Relaxed point defects in AlVFeOs (F-43m)

Each is one defect in a periodic cell, named by the atoms that it adds and removes. Nearby atoms may have rearranged, and its site needn't be the most stable one. Unless it was free, the lattice is the bulk crystal's, which may come from another functional.

One Al vacancy (Al15Fe16Os16V16, net moment 3.1 μB), relaxed in r2SCAN:
63
Lattice="-5.8547 5.8547 -5.8547 5.8547 5.8547 -5.8547 5.8547 -5.8547 -5.8547" pbc="T T T"
Os 4.38 4.38 -13.17
Al 2.922 2.922 -11.701
V 5.855 2.927 -11.709
V 2.927 5.855 -11.709
Fe 1.417 1.417 -10.293
Os 4.394 1.475 -10.235
Fe 7.32 1.462 -10.248
Os 1.475 4.394 -10.235
Fe 4.393 4.393 -10.244
Fe 1.462 7.32 -10.248
V 0 0 -8.778
Al 2.922 0.008 -8.788
V 5.855 0 -8.782
Al 8.788 -0.008 -8.788
Al 0.008 2.922 -8.788
Al 5.863 2.933 -8.776
V 0 5.855 -8.782
Al 2.933 5.863 -8.776
Al -0.008 8.788 -8.788
V 2.975 2.975 -8.734
Fe 1.462 -1.462 -7.32
Os 4.38 -1.461 -7.329
Fe 7.316 -1.466 -7.316
Fe -1.462 1.462 -7.32
Os 1.475 1.475 -7.316
Fe 4.393 1.466 -7.316
Os 7.329 1.461 -7.329
Os -1.461 4.38 -7.329
Fe 1.466 4.393 -7.316
Os 4.432 4.432 -7.277
Fe -1.466 7.316 -7.316
Os 1.461 7.329 -7.329
Al 2.933 -2.933 -5.863
V 5.855 -2.924 -5.855
Al 0 0 -5.855
V 2.927 0 -5.855
Al 5.855 0 -5.855
Al -2.933 2.933 -5.863
V 0 2.927 -5.855
V 5.855 2.924 -5.855
V -2.924 5.855 -5.855
Al 0 5.855 -5.855
V 2.924 5.855 -5.855
Al 2.933 2.933 -5.846
Os 4.432 -4.432 -4.432
Os 1.475 -1.475 -4.394
Fe 4.393 -1.466 -4.393
Os -1.475 1.475 -4.394
Fe 1.462 1.462 -4.389
Os 4.38 1.461 -4.38
Os -4.432 4.432 -4.432
Fe -1.466 4.393 -4.393
Os 1.461 4.38 -4.38
Fe 4.438 4.438 -4.438
V 2.975 -2.975 -2.975
V -2.975 2.975 -2.975
V 0 0 -2.931
Al 2.922 -0.008 -2.922
Al -0.008 2.922 -2.922
V 2.88 2.88 -2.88
Fe 1.417 -1.417 -1.417
Fe -1.417 1.417 -1.417
Os 1.422 1.422 -1.422
